Relaxed structures from a DFT study of a regular Si-Si bond near the interface of SiO2 on Si0.75Ge0.25(001) strained to Si

They can include metastable forms and reference structures, such as a clean host or a free molecule. Learned potentials proposed many of the starting structures, and made any amorphous part.

A periodic cell (Ge40H12O138Si226, charge +2), relaxed in HSE06:
416
Lattice="10.8886 10.8886 0 -10.8886 10.8886 0 0.5327 0.1803 30.2467" pbc="T T T"
O -8.065 8.203 0.174
O 2.831 8.2 0.173
O -2.55 2.716 0.277
O -2.554 13.606 0.273
Si 1.672 7.109 0.609
Si -6.945 9.324 0.642
Si 3.955 9.319 0.635
Si -6.467 15.019 0.65
Si 4.421 15.012 0.638
Si 1.667 17.994 0.6
Si -9.598 12.169 0.721
Si 1.295 12.164 0.71
Si -3.421 7.381 0.782
Si -1.728 9.112 0.758
Si -3.625 12.458 0.776
Si 7.262 12.457 0.77
Si -1.437 14.677 0.843
Si -3.42 18.269 0.781
Si -1.729 19.999 0.758
Si -1.438 3.786 0.857
Si 2.833 16.316 1.847
Si 2.833 5.431 1.86
Si -2.561 5.528 1.99
Si -5.295 8.211 1.95
Si 0.108 8.213 1.977
Si 5.596 8.208 1.951
Si -8.059 10.926 1.984
Si 2.84 10.928 1.969
Si -2.559 16.415 1.983
Si 0.105 19.094 1.975
Si -2.575 10.858 2.105
Si 8.307 10.855 2.101
Si -5.197 13.66 2.061
Si 5.689 13.656 2.054
Si 0.068 2.618 2.186
Si 0.072 13.51 2.168
Si 1.52 4.081 3.318
Si -6.677 6.786 3.257
Si 4.217 6.791 3.264
Si -9.41 9.552 3.347
Si 1.489 9.563 3.342
Si -6.67 12.301 3.322
Si 4.22 12.298 3.317
Si 1.52 14.967 3.308
Si -3.888 4.151 3.398
Si -1.177 6.817 3.377
Si -4.02 9.56 3.404
Si 6.866 9.557 3.406
Si -3.881 15.043 3.4
Si -1.18 17.7 3.378
Si -1.253 12.188 3.512
Si 9.624 12.179 3.517
Si -8.01 8.174 4.656
Si -2.578 8.2 4.707
Si 2.885 8.186 4.658
Si -8.001 13.658 4.712
Si 2.883 13.653 4.703
Ge 0.155 16.302 4.749
Ge 5.538 16.343 4.736
Ge -5.34 16.352 4.74
Si -2.583 19.082 4.708
Si -2.573 2.762 4.777
Ge 0.156 5.422 4.752
Ge 0.149 10.845 4.829
Ge -5.367 10.923 4.778
Ge 5.517 10.921 4.777
Si -2.561 13.656 4.777
Ge 0.131 21.716 4.833
Ge -3.94 6.847 6.128
Ge 1.546 6.846 6.121
Si -6.72 9.509 6.122
Si 4.169 9.517 6.135
Ge -9.364 12.291 6.139
Si -6.682 14.984 6.144
Si 4.193 14.971 6.14
Ge -3.934 17.739 6.148
Ge 1.542 17.72 6.124
Si -1.218 4.073 6.16
Si -1.257 9.503 6.167
Ge -3.944 12.308 6.164
Ge 1.536 12.299 6.157
Ge 6.931 12.303 6.169
Si -1.21 14.959 6.173
Si -1.272 20.373 6.18
Si 0.129 2.74 7.537
Si -2.579 5.438 7.5
Si 2.887 5.465 7.527
Si -5.339 8.202 7.511
Si 0.13 8.184 7.509
Si 5.553 8.213 7.527
Si -8.03 10.878 7.51
Si -2.572 10.9 7.528
Si 2.866 10.884 7.536
Si 8.295 10.888 7.534
Si -5.321 13.667 7.53
Si 5.541 13.65 7.535
Si -2.566 16.329 7.517
Si 2.872 16.327 7.532
Si 0.117 19.045 7.516
Si 0.136 13.631 7.562
Si -1.241 6.829 8.832
Si -6.686 12.282 8.829
Si 1.521 4.088 8.857
Si 4.21 6.853 8.9
Si -3.945 9.536 8.856
Si 1.493 9.527 8.879
Si 6.929 9.545 8.898
Si -1.239 12.272 8.91
Si 4.198 12.279 8.882
Si 9.632 12.276 8.883
Si -3.92 14.982 8.887
Si 1.518 14.971 8.907
Si 6.939 14.982 8.863
Si -1.229 17.695 8.881
Si 4.206 17.716 8.878
Si 1.49 20.401 8.852
Ge 0.124 5.459 10.203
Si -2.59 8.167 10.206
Ge -5.324 10.929 10.21
Si -7.986 13.647 10.216
Si -2.586 19.059 10.227
Si 2.849 19.077 10.238
Ge 0.109 21.755 10.238
Si 2.864 8.222 10.278
Ge 0.11 10.86 10.288
Ge 5.545 10.917 10.291
Si 2.876 13.622 10.276
Si 8.276 13.643 10.25
Si -2.566 13.658 10.287
Ge 0.121 16.323 10.291
Ge 5.567 16.329 10.267
Ge -5.297 16.352 10.267
Si -1.279 4.144 11.582
Ge 1.501 6.818 11.65
Si -6.672 9.543 11.574
Si -1.286 9.464 11.638
Si 9.616 9.504 11.625
Ge -9.348 12.272 11.593
Si -6.658 14.967 11.645
Ge -3.926 6.837 11.669
Ge 6.98 6.841 11.702
Si 4.176 9.575 11.706
Ge -3.964 12.298 11.667
Ge 1.525 12.25 11.684
Ge 6.906 12.332 11.724
Si -1.23 14.979 11.72
Si 4.207 14.967 11.675
Ge 1.524 17.717 11.701
Si 0.138 2.82 12.849
Si 2.93 5.461 13.008
Si 0.036 8.093 13.025
Si -5.339 8.242 12.975
Si 5.574 8.24 13.029
Si -2.651 10.819 12.975
Si 8.278 10.848 12.997
Si -7.952 10.908 12.975
Si 0.147 13.611 13.047
Si 0.059 19.072 13.033
Si -2.585 5.427 13.064
Si 2.838 10.888 13.149
Si -5.308 13.698 13.09
Si 2.91 16.321 13.075
Si -2.553 16.355 13.122
Si 5.497 13.676 13.159
Si 9.661 12.345 14.141
Si -1.271 12.169 14.242
Si 1.503 4.088 14.263
Si 1.415 9.403 14.345
Si 1.589 20.352 14.264
Si 4.255 6.861 14.37
Si -4.001 9.516 14.401
Si 6.899 9.574 14.438
Si -6.626 12.251 14.405
Si 1.545 14.947 14.409
Si 4.268 17.78 14.358
Si -1.284 6.765 14.487
Si -3.908 15.002 14.496
Si 6.924 15.041 14.474
Si -1.224 17.744 14.512
Si 4.129 12.326 14.562
Si 0.445 0.29 15.257
Si 2.784 2.691 15.638
Si 0.011 10.755 15.594
Si 2.773 8.07 15.722
Si -2.507 13.521 15.691
Si 8.284 13.508 15.656
Si 2.846 19.058 15.73
Ge 0.155 5.317 15.788
Si -2.638 8.201 15.8
Si 8.283 8.275 15.831
Ge 0.186 16.306 15.801
Ge 5.618 5.576 15.856
Ge -5.14 5.759 15.864
Ge -5.295 10.913 15.876
Ge 5.489 10.888 15.887
Si 2.991 13.882 15.977
O 1.46 1.457 16.245
O 1.046 11.798 16.315
O 10.568 10.927 16.818
Si -0.967 3.572 16.999
Si -0.837 14.524 16.976
Si 3.979 4.306 17.083
Si 1.748 6.459 17.12
Si -6.906 9.641 17.106
Si 3.893 9.565 17.101
Si -1.472 9.734 17.074
Si -3.578 12.036 17.14
Si 7.147 12.062 17.131
Si 4.149 15.543 17.11
Si 1.749 17.505 17.109
Si 9.267 9.823 17.314
Si 0.22 1.619 17.435
Ge 6.854 7.14 17.479
Ge -3.971 7.2 17.521
Si 0.779 12.912 17.463
O 2.285 13.529 17.468
O 2.844 5.345 17.641
O -2.531 10.871 17.623
O 2.966 16.557 17.648
H -7.869 10.582 17.748
H 2.944 10.5 17.76
O 8.206 10.953 17.763
O -6.016 14.608 18.298
H -1.305 14.912 18.319
H -1.323 3.92 18.383
O 1.073 7.138 18.425
O -0.887 8.927 18.373
O 6.679 13.005 18.358
O 4.936 14.984 18.416
O 0.997 18.194 18.377
O -4.071 12.863 18.453
Si 5.282 8.553 18.627
O -1.005 19.915 18.567
Si -5.56 8.588 18.655
O 0.265 12.133 18.777
O 0.544 1.249 18.928
Si -4.643 14.232 19.087
Si 6.24 14.362 19.121
O -3.491 15.381 19.065
O -3.391 4.504 19.157
O -1.322 6.399 19.181
Si -0.272 7.647 19.16
O -1.37 17.326 19.176
Si -0.322 18.567 19.22
Si -2.905 6.045 19.409
O 5.891 9.842 19.449
Si -2.95 16.899 19.37
O -4.959 9.87 19.491
O 4.714 7.517 19.766
O -6.161 7.561 19.783
Si 0.011 12.137 20.372
Si 0.102 1.213 20.506
O 0.145 8.139 20.634
O -5.089 14 20.599
O 5.816 13.994 20.61
O 9.383 12.001 20.717
O -1.573 12.082 20.749
O 0.146 18.998 20.698
O 0.682 10.775 20.949
O 0.665 13.494 20.914
O -3.138 6.34 20.991
Si -5.26 10.42 20.993
Si 5.642 10.388 20.964
O -6.259 11.683 21.03
O 4.672 11.666 21.048
O -3.167 17.158 20.961
O 0.648 2.59 21.079
O -10.135 10.733 21.063
O 3.246 13.821 21.278
O -7.654 13.86 21.267
Si -6.336 7.682 21.399
Si 4.549 7.653 21.383
O 7.075 10.837 21.526
Si -6.195 13.233 21.491
Si 4.711 13.221 21.497
Si 0.029 9.438 21.596
O -3.863 10.908 21.605
O 1.576 4.965 21.72
O 3.03 7.26 21.744
O 1.607 15.843 21.655
Si 0.069 20.283 21.686
O -5.977 9.212 21.804
O 4.941 9.177 21.783
O -1.552 9.707 21.834
Si 1.775 14.223 21.824
O 3.037 18.147 21.752
Si 1.798 3.358 21.911
O 9.384 9.691 21.922
Si -2.301 11.14 21.863
Si 8.61 11.108 21.856
O -5.353 6.701 22.204
O 5.518 6.653 22.182
Si -3.865 6.129 22.436
Si -3.882 16.974 22.415
Si 2.328 6.089 22.612
Si 2.346 16.943 22.584
O -3.909 4.569 22.879
O -3.911 15.421 22.875
O 0.77 9.164 22.989
O -5.683 13.413 23.009
O 5.234 13.413 23.012
O 0.816 19.996 23.067
O -2.135 11.822 23.304
O 8.723 11.864 23.262
O 1.499 13.705 23.321
O 1.61 2.824 23.411
O 3.482 5.268 23.389
O 3.503 16.128 23.36
O -3.164 6.975 23.619
O -3.191 17.836 23.593
O 1.35 6.727 23.71
O 1.358 17.538 23.705
Si 6.215 14.397 23.849
Si -4.684 14.375 23.851
H 1.937 14.114 24.072
H 2.033 3.264 24.155
Si 0.663 8.104 24.2
Si 0.665 18.892 24.237
O -0.866 7.782 24.512
O -0.879 18.583 24.472
Si 8.107 12.109 24.732
O -3.676 13.433 24.677
O 7.231 13.464 24.681
Si -2.786 12.085 24.75
Si 3.939 5.127 24.922
O -5.545 15.234 24.914
O 5.344 15.238 24.917
Si 3.929 16.003 24.905
Si -2.321 18.094 24.938
Si -2.294 7.234 24.961
O -3.692 10.799 25.173
O 7.209 10.816 25.154
O 1.369 8.698 25.501
O 2.758 4.229 25.582
O 4.087 6.58 25.584
O 2.745 15.102 25.553
O 4.061 17.459 25.573
O 1.316 19.441 25.585
O 9.354 12.343 25.727
O -2.138 5.827 25.757
O -1.559 12.334 25.765
O -2.192 16.702 25.762
O -2.932 8.369 25.928
O 7.958 8.378 25.881
O -5.444 8.827 25.968
O 5.45 8.848 25.971
H -8.096 10.558 26.039
H 2.857 10.642 26.128
Si -4.004 9.558 26.176
Si 6.896 9.572 26.156
O 0.776 2.703 26.416
O 0.761 13.591 26.41
Si -6.337 7.66 26.667
Si 4.556 7.681 26.674
Si -8.754 9.416 26.681
Si 2.158 9.475 26.676
Si -0.719 2.243 26.872
Si 2.047 3.58 26.881
Si -0.729 13.134 26.887
Si 2.038 14.468 26.861
O -1.523 3.614 27.214
Si -1.902 5.194 27.229
O -1.533 14.507 27.226
Si -1.919 16.084 27.234
O -7.632 8.4 27.297
O 3.248 8.414 27.281
O -7.753 13.523 27.596
O 3.128 13.528 27.583
O -3.972 10.195 27.671
O 6.941 10.206 27.652
O 5.313 15.045 27.669
O -5.588 15.068 27.677
O -5.481 6.834 27.774
O 5.41 6.86 27.79
O 1.102 9.978 27.796
O 1.634 15.684 27.832
O 1.112 20.859 27.806
O 1.642 4.789 27.856
O -0.689 6.031 27.932
O -0.697 16.927 27.913
O 5.371 12.347 27.997
O -5.501 12.365 28.003
O -3.269 5.375 28.061
O -0.536 12.087 28.114
O 10.347 12.072 28.09
O -3.276 16.27 28.084
Si -6.306 13.736 28.274
Si 4.576 13.725 28.264
Si 6.039 16.34 28.339
Si -4.857 16.36 28.353
Si -4.729 11.141 28.741
Si 6.168 11.136 28.729
Si 0.588 5.548 28.808
Si 0.137 10.78 28.811
Si 11.027 10.78 28.807
Si 0.582 16.441 28.788
O -0.964 9.754 29.427
O 9.928 9.755 29.428
O 1.39 6.749 29.531
O 5.13 10.201 29.549
O 1.386 17.637 29.518
H -3.164 7.316 29.596
O -5.782 10.225 29.561
H -3.166 18.211 29.595
O -3.658 11.832 29.724
O 7.232 11.841 29.711
O 4.411 14.035 29.847
O 0.026 4.489 29.879
O -6.47 14.042 29.856
O 0.017 15.381 29.857
O 5.789 16.259 29.945
H 2.382 2.398 29.994
H 2.372 13.274 29.967
O -5.11 16.276 29.958
O 0.951 11.243 30.123
O -9.942 11.263 30.115

A periodic cell (Ge40H12O138Si226, charge +1, net moment 1 μB), relaxed in HSE06:
416
Lattice="10.8886 10.8886 0 -10.8886 10.8886 0 0.5327 0.1803 30.2467" pbc="T T T"
O -8.064 8.201 0.174
O 2.83 8.198 0.173
O -2.551 2.715 0.277
O -2.556 13.605 0.27
Si 1.671 7.105 0.608
Si -6.944 9.321 0.643
Si 3.95 9.318 0.642
Si -6.471 15.012 0.649
Si 4.42 15.012 0.637
Si 1.667 17.992 0.602
Si -9.598 12.166 0.724
Si 1.293 12.162 0.71
Si -3.422 7.379 0.782
Si -1.729 9.11 0.756
Si -3.628 12.456 0.771
Si 7.262 12.456 0.774
Si -1.439 14.674 0.845
Si -3.423 18.267 0.782
Si -1.73 19.997 0.759
Si -1.438 3.785 0.857
Si 2.832 16.314 1.849
Si 2.831 5.427 1.859
Si -2.561 5.526 1.99
Si -5.295 8.208 1.952
Si 0.106 8.208 1.974
Si 5.594 8.206 1.953
Si -8.058 10.924 1.985
Si 2.833 10.925 1.974
Si -2.561 16.413 1.984
Si 0.104 19.093 1.975
Si -2.581 10.855 2.099
Si 8.306 10.853 2.103
Si -5.199 13.655 2.059
Si 5.688 13.656 2.055
Si 0.068 2.618 2.187
Si 0.068 13.505 2.17
Si 1.52 4.079 3.321
Si -6.677 6.785 3.258
Si 4.214 6.787 3.264
Si -9.411 9.551 3.348
Si 1.483 9.556 3.342
Si -6.67 12.298 3.325
Si 4.218 12.296 3.318
Si 1.519 14.964 3.308
Si -3.888 4.149 3.398
Si -1.178 6.815 3.378
Si -4.021 9.559 3.405
Si 6.865 9.556 3.408
Si -3.885 15.04 3.399
Si -1.181 17.698 3.378
Si -1.261 12.183 3.509
Si 9.625 12.178 3.517
Si -8.01 8.174 4.657
Si -2.577 8.199 4.708
Si 2.881 8.18 4.658
Si -8.001 13.656 4.715
Si 2.882 13.651 4.704
Ge -5.344 16.346 4.739
Ge 0.154 16.3 4.749
Ge 5.539 16.343 4.737
Si -2.583 19.08 4.709
Si -2.573 2.761 4.778
Ge 0.156 5.421 4.755
Ge 0.137 10.834 4.824
Ge -5.367 10.921 4.781
Ge 5.516 10.919 4.778
Si -2.567 13.652 4.776
Ge 0.132 21.715 4.835
Ge -3.937 6.847 6.128
Ge 1.545 6.842 6.128
Si -6.72 9.508 6.125
Si 4.166 9.512 6.133
Ge -9.363 12.29 6.143
Ge 1.525 12.289 6.142
Si -6.684 14.981 6.149
Si 4.195 14.971 6.141
Ge -3.938 17.735 6.144
Ge 1.542 17.719 6.125
Si -1.218 4.07 6.163
Si -1.259 9.496 6.177
Ge -3.947 12.306 6.17
Ge 6.931 12.302 6.169
Si -1.214 14.955 6.169
Si -1.272 20.373 6.181
Si 0.13 2.739 7.542
Si -2.578 5.439 7.501
Si 2.886 5.461 7.535
Si -5.335 8.203 7.511
Si 0.128 8.175 7.521
Si 5.551 8.207 7.523
Si -8.029 10.878 7.514
Si -2.574 10.898 7.535
Si 2.849 10.877 7.522
Si 8.296 10.888 7.535
Si 0.134 13.62 7.549
Si -5.325 13.664 7.538
Si 5.543 13.651 7.537
Si -2.571 16.325 7.512
Si 2.875 16.329 7.532
Si 0.119 19.046 7.518
Si -1.24 6.817 8.848
Si -6.69 12.282 8.841
Si 1.521 4.084 8.868
Si 4.212 6.85 8.905
Si -3.948 9.536 8.864
Si 1.495 9.52 8.887
Si 6.925 9.541 8.89
Si -1.236 12.271 8.912
Si 4.176 12.278 8.856
Si 9.634 12.275 8.888
Si -3.919 14.981 8.89
Si 1.516 14.958 8.886
Si 6.946 14.985 8.866
Si -1.234 17.692 8.872
Si 4.213 17.721 8.878
Si 1.49 20.404 8.856
Ge 0.122 5.44 10.226
Si -2.591 8.165 10.211
Ge -5.328 10.928 10.222
Si -7.992 13.644 10.233
Si -2.585 19.06 10.221
Si 2.86 19.086 10.238
Ge 0.112 21.758 10.247
Si 2.864 8.211 10.289
Ge 0.112 10.858 10.291
Ge 5.51 10.91 10.252
Si 2.871 13.622 10.266
Si 8.282 13.647 10.254
Si -2.564 13.657 10.29
Ge -5.295 16.349 10.274
Ge 0.119 16.304 10.261
Ge 5.571 16.331 10.269
Si -1.26 4.112 11.624
Si -1.283 9.461 11.641
Si 9.614 9.5 11.624
Si -6.686 9.562 11.601
Ge -9.349 12.269 11.617
Ge 1.526 17.692 11.65
Ge -3.924 6.835 11.678
Ge 1.511 6.8 11.666
Si 4.183 9.572 11.706
Ge -3.962 12.302 11.672
Ge 1.529 12.252 11.682
Ge 6.855 12.335 11.661
Si -6.652 14.964 11.655
Si -1.225 14.984 11.718
Si 4.201 14.968 11.669
Ge -3.902 17.733 11.702
Si 0.158 2.791 12.921
Si 8.216 10.871 12.923
Si 2.933 5.438 13.034
Si 0.042 8.088 13.025
Si -5.341 8.248 12.977
Si 5.587 8.244 13.035
Si -2.649 10.817 12.976
Si -7.95 10.937 13.018
Si 0.15 13.615 13.045
Si 0.102 19.047 12.987
Si -2.577 5.425 13.072
Si 2.846 10.892 13.147
Si -5.298 13.699 13.101
Si 5.492 13.677 13.145
Si 2.905 16.327 13.06
Si -2.536 16.371 13.126
Si 9.561 12.337 14.112
Si -1.269 12.172 14.239
Si 1.561 20.373 14.241
Si 1.546 4.054 14.326
Si 1.421 9.407 14.338
Si 4.269 6.864 14.368
Si -4.001 9.519 14.406
Si 6.923 9.59 14.43
Si -6.627 12.295 14.441
Si 1.551 14.953 14.404
Si 4.246 17.798 14.353
Si -1.265 6.758 14.493
Si -3.897 15.026 14.493
Si 6.912 15.045 14.468
Si -1.193 17.77 14.499
Si 4.141 12.326 14.563
Si 10.645 10.582 15.095
Si 0.014 10.756 15.589
Si 2.78 8.076 15.712
Si -2.51 13.527 15.682
Si 8.257 13.515 15.653
Si 2.809 19.073 15.716
Si 2.851 2.722 15.776
Ge 0.162 5.304 15.795
Ge -5.152 5.773 15.845
Si -2.629 8.199 15.791
Si 8.373 8.355 15.835
Ge 0.19 16.313 15.798
Ge 5.67 5.629 15.864
Ge -5.3 10.916 15.877
Ge 5.508 10.886 15.889
Si 3 13.888 15.971
O 1.051 11.795 16.314
O 1.869 1.702 16.692
O 10.668 10.907 16.835
Si -0.909 3.489 16.935
Si -0.835 14.526 16.963
Si 4.047 4.372 17.071
Si 1.759 6.467 17.111
Si -6.913 9.63 17.099
Si 3.912 9.559 17.096
Si -1.473 9.737 17.069
Si -3.581 12.041 17.136
Si 7.159 12.067 17.139
Si 4.153 15.554 17.104
Si 1.75 17.512 17.11
Si 0.405 1.595 17.364
Si 9.329 9.87 17.374
Ge -3.959 7.191 17.509
Ge 6.918 7.178 17.465
Si 0.782 12.917 17.452
O 2.288 13.534 17.461
O 2.895 5.403 17.635
O -2.523 10.883 17.62
O 2.968 16.562 17.648
H -7.855 10.549 17.792
H 2.97 10.493 17.767
O 8.242 10.989 17.779
H -1.269 3.838 18.324
O -5.97 14.682 18.314
H -1.297 14.913 18.308
O 1.084 7.156 18.415
O -0.891 8.93 18.371
O -4.058 12.884 18.447
O 6.655 12.99 18.37
O 4.949 15 18.407
O 1.008 18.202 18.388
Si -5.551 8.578 18.634
Si 5.315 8.554 18.618
O -0.987 19.934 18.629
O 0.272 12.145 18.774
O 0.407 1.258 18.916
O -3.368 4.485 19.141
Si -0.265 7.649 19.147
Si -4.617 14.256 19.092
Si 6.247 14.364 19.113
O -3.449 15.39 19.098
O -1.308 6.395 19.173
O -1.342 17.331 19.209
Si -0.298 18.575 19.249
Si -2.888 6.029 19.388
Si -2.929 16.92 19.378
O 5.904 9.847 19.456
O -4.96 9.867 19.473
O 4.739 7.516 19.756
O -6.14 7.553 19.776
Si 0.014 12.144 20.365
Si 0.049 1.225 20.485
O 0.146 8.142 20.625
O -5.077 13.996 20.599
O 5.814 14.019 20.609
O -1.57 12.09 20.743
O 0.176 18.996 20.73
O 9.337 12.012 20.758
O 0.682 10.781 20.943
O 0.665 13.5 20.916
O -3.132 6.323 20.974
Si -5.259 10.422 20.972
Si 5.632 10.389 20.965
O -6.26 11.683 21.019
O 4.677 11.681 21.038
O -3.165 17.189 20.97
O 0.627 2.589 21.072
O -10.168 10.753 21.059
O 3.247 13.831 21.281
O -7.658 13.858 21.251
Si -6.319 7.682 21.388
Si 4.543 7.654 21.366
Si -6.197 13.235 21.474
Si 4.716 13.234 21.49
Si 0.027 9.441 21.581
O 7.052 10.814 21.575
O -3.862 10.915 21.586
O 1.566 4.953 21.72
O 3.024 7.242 21.714
O 1.607 15.854 21.653
O 3.053 18.151 21.744
Si 0.065 20.3 21.692
O -5.965 9.213 21.793
O 4.899 9.186 21.77
O -1.554 9.71 21.82
Si -2.302 11.143 21.848
Si 1.775 14.233 21.821
Si 1.787 3.343 21.893
O 9.374 9.679 21.93
Si 8.592 11.093 21.882
O -5.338 6.705 22.205
O 5.513 6.672 22.188
Si -3.85 6.126 22.422
Si -3.888 16.99 22.414
Si 2.325 6.081 22.595
Si 2.349 16.956 22.575
O -3.899 4.572 22.884
O -3.92 15.434 22.87
O 0.763 9.169 22.979
O -5.693 13.419 22.998
O 5.236 13.421 23.008
O 0.811 20.028 23.082
O -2.137 11.816 23.295
O 8.717 11.837 23.295
O 1.496 13.72 23.321
O 1.616 2.808 23.398
O 3.48 5.27 23.382
O 3.499 16.136 23.359
O -3.136 6.974 23.599
O -3.203 17.843 23.606
O 1.354 6.733 23.696
O 1.363 17.56 23.693
Si -4.692 14.379 23.836
Si 6.217 14.401 23.847
H 2.047 3.251 24.133
H 1.94 14.13 24.068
Si 0.672 8.109 24.189
Si 0.662 18.907 24.233
O -0.85 7.786 24.531
O -0.88 18.584 24.466
Si -2.791 12.089 24.738
O -3.679 13.437 24.659
O 7.225 13.467 24.688
Si 8.093 12.106 24.752
Si 3.933 5.125 24.914
O -5.551 15.23 24.909
O 5.343 15.244 24.914
Si 3.928 16.008 24.901
Si -2.322 18.101 24.939
Si -2.285 7.236 24.952
O -3.697 10.805 25.17
O 7.184 10.823 25.18
O 1.394 8.71 25.48
O 2.753 4.226 25.575
O 4.08 6.574 25.586
O 2.745 15.106 25.553
O 4.057 17.463 25.572
O 1.306 19.439 25.593
O -2.139 5.83 25.756
O -1.563 12.342 25.754
O 9.337 12.34 25.752
O -2.19 16.708 25.765
O -2.937 8.371 25.912
O 7.963 8.385 25.887
O -5.447 8.831 25.966
O 5.448 8.837 25.978
H -8.101 10.558 26.034
H 2.874 10.645 26.148
Si -4.006 9.561 26.169
Si 6.889 9.568 26.17
O 0.77 2.701 26.415
O 0.763 13.59 26.407
Si -6.34 7.663 26.666
Si 4.552 7.671 26.677
Si -8.76 9.418 26.681
Si 2.164 9.475 26.675
Si -0.724 2.245 26.882
Si 2.041 3.579 26.873
Si -0.731 13.134 26.879
Si 2.038 14.468 26.858
O -1.523 3.621 27.22
Si -1.903 5.2 27.228
O -1.531 14.508 27.222
Si -1.919 16.085 27.234
O -7.634 8.404 27.297
O 3.244 8.406 27.285
O -7.758 13.523 27.591
O 3.13 13.528 27.579
O -3.972 10.193 27.666
O 6.933 10.193 27.669
O 5.315 15.045 27.666
O -5.585 15.059 27.675
O 1.636 4.788 27.849
O -5.485 6.835 27.773
O 5.405 6.85 27.792
O 1.095 9.97 27.785
O 1.631 15.68 27.831
O 1.113 20.866 27.809
O -0.691 6.037 27.932
O -0.698 16.927 27.918
O 5.372 12.346 27.996
O -5.51 12.357 27.999
O -3.272 5.381 28.059
O -0.54 12.082 28.102
O 10.35 12.08 28.104
O -3.276 16.264 28.084
Si -6.311 13.73 28.271
Si 4.577 13.724 28.262
Si 6.037 16.343 28.338
Si -4.857 16.351 28.353
Si -4.731 11.137 28.737
Si 6.163 11.135 28.737
Si 0.586 5.547 28.805
Si 0.135 10.777 28.803
Si 11.026 10.781 28.814
Si 0.582 16.438 28.791
O -0.964 9.754 29.424
O 9.926 9.754 29.428
O 1.392 6.745 29.527
O 1.388 17.634 29.518
H -3.167 7.315 29.596
O -5.779 10.218 29.56
O 5.12 10.208 29.557
H -3.17 18.209 29.596
O -3.66 11.836 29.715
O 7.23 11.842 29.714
O 4.412 14.036 29.844
O 0.023 4.488 29.875
O -6.476 14.037 29.853
O 0.017 15.378 29.86
O 5.787 16.26 29.943
H 2.376 2.39 29.988
H 2.376 13.276 29.975
O -5.11 16.267 29.957
O 0.956 11.245 30.109
O -9.944 11.255 30.125
